Relaxed crystal structures

SnSiF6 (R-3), relaxed in r2SCAN+rVV10:
{"group": "R-3", "cell": {"a": 5.052, "c": 14.032}, "sites": [["Sn", "3a", 0, 0, 0], ["Si", "3b", 0, 0, 0.5], ["F", "18f", 0.38, 0.4192, 0.0969]]}

CsSiF5 (R3m), relaxed in r2SCAN+rVV10:
{"group": "R3m", "cell": {"a": 6.141, "c": 24.646}, "sites": [["Cs", "3a", 0, 0, 0], ["Cs", "3a", 0, 0, 0.2318], ["Si", "3a", 0, 0, 0.4477], ["Si", "3a", 0, 0, 0.6134], ["F", "3a", 0, 0, 0.3846], ["F", "9b", 0.1307, 0.8693, 0.5736], ["F", "9b", 0.1933, 0.8067, 0.1335], ["F", "9b", 0.203, 0.797, 0.3196]]}

CsSiCl2F3 (R3), relaxed in r2SCAN+rVV10:
{"group": "R3", "cell": {"a": 6.078, "c": 30.802}, "sites": [["Cs", "3a", 0, 0, 0.9733], ["Cs", "3a", 0, 0, 0.2214], ["Si", "3a", 0, 0, 0.4345], ["Si", "3a", 0, 0, 0.5954], ["Cl", "3a", 0, 0, 0.369], ["Cl", "9b", 0.3101, -0.0082, 0.456], ["F", "9b", 0.1314, 0.8666, 0.564], ["F", "9b", 0.8686, 0.133, 0.6272]]}

CsSiCl2F3 (C2), relaxed in r2SCAN+rVV10:
{"group": "C2", "cell": {"a": 10.501, "b": 5.969, "c": 10.076, "beta": 104.66}, "sites": [["Cs", "4c", 0.202, 0, 0.1438], ["Si", "2a", 0, 0.4992, 0], ["Si", "2b", 0, 0.82, 0.5], ["Cl", "4c", 0.0737, 0.0144, 0.6648], ["Cl", "4c", 0.1425, 0.6198, 0.4607], ["F", "4c", 0.0434, 0.7006, 0.9011], ["F", "4c", 0.0437, 0.2968, 0.9013], ["F", "4c", 0.1562, 0.499, 0.1017]]}

KSiF5 (Cm), relaxed in r2SCAN+rVV10:
{"group": "Cm", "cell": {"a": 9.595, "b": 5.54, "c": 10.869, "beta": 121.53}, "sites": [["K", "2a", 0.3927, 0, 0.114], ["K", "2a", 0.581, 0, 0.8696], ["Si", "2a", -0.0164, 0, -0.0132], ["Si", "2a", 0.2388, 0, 0.4141], ["F", "2a", 0.9033, 0, 0.0942], ["F", "2a", 0.0669, 0, 0.883], ["F", "4b", 0.1193, 0.2167, 0.0932], ["F", "4b", 0.8497, 0.2177, 0.8839], ["F", "2a", 0.3426, 0, 0.5835], ["F", "2a", 0.3628, 0, 0.3624], ["F", "4b", 0.1319, 0.2327, 0.366]]}

KSiF5 (R3m), relaxed in r2SCAN:
{"group": "R3m", "cell": {"a": 5.598, "c": 28.496}, "sites": [["K", "3a", 0, 0, 0], ["K", "3a", 0, 0, 0.4132], ["Si", "3a", 0, 0, 0.5668], ["Si", "3a", 0, 0, 0.7079], ["F", "3a", 0, 0, 0.5118], ["F", "9b", 0.1438, 0.8562, 0.7415], ["F", "9b", 0.1535, 0.8465, 0.583], ["F", "9b", 0.1902, 0.8098, 0.3399]]}

RbSiF5 (Cm), relaxed in r2SCAN+rVV10:
{"group": "Cm", "cell": {"a": 9.966, "b": 5.79, "c": 10.111, "beta": 116.82}, "sites": [["Rb", "2a", 0.4062, 0, 0.124], ["Rb", "2a", 0.6158, 0, 0.8581], ["Si", "2a", 0.0103, 0, -0.0099], ["Si", "2a", 0.2156, 0, 0.4369], ["F", "2a", 0.9233, 0, 0.1014], ["F", "2a", 0.0992, 0, 0.8814], ["F", "4b", 0.1306, 0.2077, 0.0984], ["F", "4b", 0.8909, 0.2081, 0.8841], ["F", "2a", 0.3014, 0, 0.6101], ["F", "2a", 0.3381, 0, 0.3809], ["F", "4b", 0.1169, 0.2225, 0.3878]]}

RbSiF5 (R3m), relaxed in r2SCAN+rVV10:
{"group": "R3m", "cell": {"a": 5.767, "c": 25.879}, "sites": [["Rb", "3a", 0, 0, 0.9805], ["Rb", "3a", 0, 0, 0.2196], ["Si", "3a", 0, 0, 0.4435], ["Si", "3a", 0, 0, 0.5996], ["F", "3a", 0, 0, 0.3833], ["F", "9b", 0.1391, 0.8609, 0.5617], ["F", "9b", 0.8609, 0.1391, 0.637], ["F", "9b", 0.8509, 0.1491, 0.4617]]}

RbSiH2F3 (R3m), relaxed in r2SCAN+rVV10:
{"group": "R3m", "cell": {"a": 5.727, "c": 25.061}, "sites": [["Rb", "3a", 0, 0, 0], ["Rb", "3a", 0, 0, 0.2329], ["Si", "3a", 0, 0, 0.4492], ["Si", "3a", 0, 0, 0.6158], ["H", "3a", 0, 0, 0.3903], ["H", "9b", 0.192, 0.808, 0.1353], ["F", "9b", 0.1403, 0.8597, 0.577], ["F", "9b", 0.1932, 0.8068, 0.3213]]}

RbSiF5 (P-3m1), relaxed in r2SCAN+rVV10:
{"group": "P-3m1", "cell": {"a": 5.787, "c": 15.27}, "sites": [["Rb", "2c", 0, 0, 0.2376], ["Rb", "2d", "1/3", "2/3", 0.0765], ["Si", "2d", "2/3", "1/3", 0.1597], ["Si", "2d", "2/3", "1/3", 0.4209], ["F", "2d", "2/3", "1/3", 0.5239], ["F", "6i", 0.8048, 0.1952, 0.0949], ["F", "6i", 0.5281, 0.4719, 0.2231], ["F", "6i", 0.8155, 0.1845, 0.3912]]}

RbSiF5 (C2), relaxed in r2SCAN+rVV10:
{"group": "C2", "cell": {"a": 9.976, "b": 5.849, "c": 8.908, "beta": 104.98}, "sites": [["Rb", "4c", 0.1952, 0, 0.1327], ["Si", "2a", 0, 0.4998, 0], ["Si", "2b", 0, 0.8372, 0.5], ["F", "4c", -0.0487, -0.0061, 0.6172], ["F", "4c", 0.1245, 0.6815, 0.5822], ["F", "4c", 0.045, 0.7062, 0.8875], ["F", "4c", 0.0458, 0.2946, 0.8884], ["F", "4c", 0.1647, 0.5011, 0.116]]}

CsSiF5 (C2), relaxed in r2SCAN+rVV10:
{"group": "C2", "cell": {"a": 10.421, "b": 6.433, "c": 8.29, "beta": 110.03}, "sites": [["Cs", "4c", 0.2002, 0, 0.1472], ["Si", "2a", 0, 0.5052, 0], ["Si", "2b", 0, 0.8757, 0.5], ["F", "4c", 0.0281, 1.0189, 0.6596], ["F", "4c", 0.1272, 0.7358, 0.5191], ["F", "4c", 0.0348, 0.6937, 0.8754], ["F", "4c", 0.0355, 0.3195, 0.8775], ["F", "4c", 0.1665, 0.5078, 0.1288]]}

CsSiF5 (P212121), relaxed in r2SCAN+rVV10:
{"group": "P2_12_12_1", "cell": {"a": 10.716, "b": 5.216, "c": 7.827}, "sites": [["Cs", "4a", 0.1837, 0.2535, 0.3803], ["Si", "4a", 0.0416, 0.2498, 0.9023], ["F", "4a", -0.0047, 0.4519, 0.7282], ["F", "4a", 0.178, 0.2376, 0.8057], ["F", "4a", 0.8921, 0.243, 0.9513], ["F", "4a", 0.0739, 0.5028, 0.0188], ["F", "4a", 0.0812, 0.0439, 0.0521]]}

RbSiF5 (P212121), relaxed in r2SCAN+rVV10:
{"group": "P2_12_12_1", "cell": {"a": 10.315, "b": 5.093, "c": 7.478}, "sites": [["Rb", "4a", 0.1839, 0.2477, 0.3909], ["Si", "4a", 0.0471, 0.2465, 0.9073], ["F", "4a", -0.0101, 0.4415, 0.7223], ["F", "4a", 0.1862, 0.2421, 0.7988], ["F", "4a", 0.8935, 0.2347, 0.9669], ["F", "4a", 0.0791, 0.5129, 0.0222], ["F", "4a", 0.0958, 0.0453, 0.0654]]}

RbSiF5 (P21), relaxed in r2SCAN+rVV10:
{"group": "P2_1", "cell": {"a": 5.136, "b": 10.139, "c": 7.451, "beta": 90.28}, "sites": [["Rb", "2a", 0.0021, 0, 0.3583], ["Rb", "2a", 0.4956, 0.6481, 0.1078], ["Si", "2a", 0.0057, 0.8806, 0.8758], ["Si", "2a", 0.497, 0.2779, 0.4298], ["F", "2a", 0.004, 0.0379, 0.8227], ["F", "2a", 0.0141, 0.7192, 0.881], ["F", "2a", 0.2309, 0.3659, 0.3078], ["F", "2a", 0.2331, 0.8984, 0.0307], ["F", "2a", 0.2365, 0.3938, 0.9815], ["F", "2a", 0.2573, 0.7104, 0.463], ["F", "2a", 0.2707, 0.8718, 0.706], ["F", "2a", 0.2716, 0.204, 0.5484], ["F", "2a", 0.4898, 0.169, 0.2674], ["F", "2a", 0.4961, 0.4102, 0.5587]]}

RbSiF5 (P21/c), relaxed in r2SCAN+rVV10:
{"group": "P2_1/c", "cell": {"a": 4.806, "b": 5.964, "c": 13.401, "beta": 96.82}, "sites": [["Rb", "4e", 0.0986, 0.1195, 0.1594], ["Si", "4e", 0.4539, 0.6255, 0.0897], ["F", "4e", 0.1927, 0.6086, 0.1582], ["F", "4e", 0.2862, 0.6884, 0.5141], ["F", "4e", 0.2978, 0.0942, 0.5023], ["F", "4e", 0.3594, 0.1805, 0.8469], ["F", "4e", 0.378, 0.5805, 0.8459]]}
